Tetragonal SnZn4Se5 from first principles

This crystal was modelled from MgCd4Se5 (I-4; itself a constructed crystal) by replacing Mg by Sn, then replacing Cd by Zn.

Method
The geometry is from HSE06 (our DFT code, 420 eV cutoff) under symmetry constraints. Values from r2SCAN (our DFT code), r2SCAN+SOC (our DFT code) and the machine-learned potential MACE-MPA-0 follow a separate relaxation.

Computing times, on virtual CPUs of a shared AMD EPYC server
Method | k-points | One run
HSE06 (our DFT code) | 3×3×3 | 50 s on 2 CPUs
r2SCAN (our DFT code) | 5×5×5 | 79 s on 1 CPU
LMBJ (VASP) | 5×5×5 | not given
r2SCAN+SOC (our DFT code) | 5×5×5 | 1.8 min on 2 CPUs
B3LYP (VASP) | 3×3×3 | not given
MACE-MPA-0 | n/a | under 1 s on 1 CPU
One run is the wall time to compute the 10-atom cell from scratch, at fixed geometry with those k-points, plus any analysis of its bands, orbitals and charges, which differs between methods. Semilocal runs correct the energies, forces and stresses of HSE06 (our DFT code) for a coarse k-mesh, and a single run's time leaves them out.

The HSE06 k-mesh is coarse, which can put its gap about 0.05 eV off.

Properties
Property | HSE06 | r2SCAN | r2SCAN+SOC | MACE-MPA-0
Band gap (eV) | 1.96 | 1.58 | 1.56 | n/a
Formation energy (eV/atom) | −0.675 | −0.655 | −0.651 | −0.570
Volume per atom (Å³) | 25.65 | 25.21 | 25.21 | 26.48
Bulk modulus (GPa) | n/a | n/a | n/a | 46
Harmonic-mean electron mass (m_e) | n/a | 0.566 | 0.584 | n/a
Harmonic-mean hole mass (m_e) | n/a | 0.97 | 0.97 | n/a
Shear modulus (GPa) | n/a | n/a | n/a | 7

In HSE06 the gap is indirect. The hybrid B3LYP in the program VASP disagrees on the band gap, giving 2.47 eV.

Stability
At 0 K, HSE06 finds no imaginary vibration at the zone centre, though MACE-MPA-0 finds a vibration that is very soft or unstable.

Structure
data_SnZn4Se5
_symmetry_space_group_name_H-M 'I-4'
_symmetry_Int_Tables_number 82
_cell_length_a 9.278
_cell_length_b 9.278
_cell_length_c 5.96
_cell_angle_alpha 90
_cell_angle_beta 90
_cell_angle_gamma 90
loop_
_atom_site_label
_atom_site_fract_x
_atom_site_fract_y
_atom_site_fract_z
Sn1 0 0 0
Se1 0.5 0 0.25
Se2 0.2776 0.3853 0.2114
Zn1 0.1911 0.5989 0.0018

Zn has 4 Se at 2.48 to 2.50 Å; Sn has 4 Se at 2.89 Å.